Relaxed crystal structures

CrPuO3 (Pnma), relaxed in r2SCAN+U:
{"group": "Pnma", "cell": {"a": 5.466, "b": 7.697, "c": 5.447}, "sites": [["Cr", "4a", 0, 0, 0], ["Pu", "4c", 0.0335, 0.25, 0.4969], ["O", "4c", 0.4847, 0.25, 0.5717], ["O", "8d", 0.2015, 0.5352, 0.7014]]}

Na5Cr3O8 (C2), relaxed in r2SCAN+U:
{"group": "C2", "cell": {"a": 6.252, "b": 12.138, "c": 5.353, "beta": 125.3}, "sites": [["Cr", "2a", 0, 0, 0], ["Cr", "2b", 0, 0.61, 0.5], ["Cr", "2b", 0, 0.8548, 0.5], ["Na", "2a", 0, 0.4907, 0], ["Na", "2a", 0, 0.2498, 0], ["Na", "2a", 0, 0.7336, 0], ["Na", "2b", 0, 0.1201, 0.5], ["Na", "2b", 0, 0.3601, 0.5], ["O", "4c", 0.2403, 0.9956, 0.4565], ["O", "4c", 0.2965, 0.2428, 0.4967], ["O", "4c", 0.2436, 0.1015, 0.0447], ["O", "4c", 0.8204, 0.8826, 0.0827]]}

CrGeO4 (Cm), relaxed in r2SCAN+U:
{"group": "Cm", "cell": {"a": 8.513, "b": 6.23, "c": 6.872, "beta": 111.83}, "sites": [["Cr", "2a", 0, 0, 0], ["Cr", "2a", 0.3317, 0, 0.337], ["Cr", "2a", -0.0012, 0, 0.4995], ["Ge", "2a", 0.6667, 0, 0.6677], ["Ge", "2a", 0.3327, 0, 0.8361], ["Ge", "2a", 0.6647, 0, 0.1663], ["O", "2a", 0.8947, 0, 0.1988], ["O", "2a", 0.2334, 0, 0.5383], ["O", "2a", 0.5628, 0, 0.8694], ["O", "2a", 0.1026, 0, 0.8017], ["O", "2a", 0.434, 0, 0.13], ["O", "2a", 0.7632, 0, 0.4606], ["O", "4b", 0.0007, 0.3038, 0.5019], ["O", "4b", 0.3289, 0.3031, 0.8289], ["O", "4b", 0.6662, 0.3031, 0.1689]]}

CrAsO4 (Cm), relaxed in r2SCAN+U:
{"group": "Cm", "cell": {"a": 8.543, "b": 6.33, "c": 6.893, "beta": 112.2}, "sites": [["As", "2a", 0, 0, 0], ["As", "2a", 0.3334, 0, 0.3306], ["As", "2a", -0.0047, 0, 0.4998], ["Cr", "2a", 0.6721, 0, 0.6793], ["Cr", "2a", 0.3432, 0, 0.8455], ["Cr", "2a", 0.6666, 0, 0.1684], ["O", "2a", 0.9106, 0, 0.2128], ["O", "2a", 0.2211, 0, 0.5296], ["O", "2a", 0.5705, 0, 0.8768], ["O", "2a", 0.0957, 0, 0.7882], ["O", "2a", 0.4341, 0, 0.1489], ["O", "2a", 0.7823, 0, 0.4724], ["O", "4b", -0.0114, 0.3057, 0.4969], ["O", "4b", 0.3487, 0.3103, 0.8567], ["O", "4b", 0.6681, 0.3157, 0.1643]]}
